Relaxed crystal structures

Fe3Ir8 (C2/m), relaxed in r2SCAN:
{"group": "C2/m", "cell": {"a": 8.538, "b": 3.813, "c": 9.562, "beta": 104.42}, "sites": [["Fe", "2a", 0, 0, 0], ["Fe", "4i", 0.3654, 0, 0.5419], ["Ir", "4i", 0.0972, 0, 0.6323], ["Ir", "4i", 0.1782, 0, 0.2771], ["Ir", "4i", 0.2735, 0, 0.9093], ["Ir", "4i", 0.4539, 0, 0.1833]]}
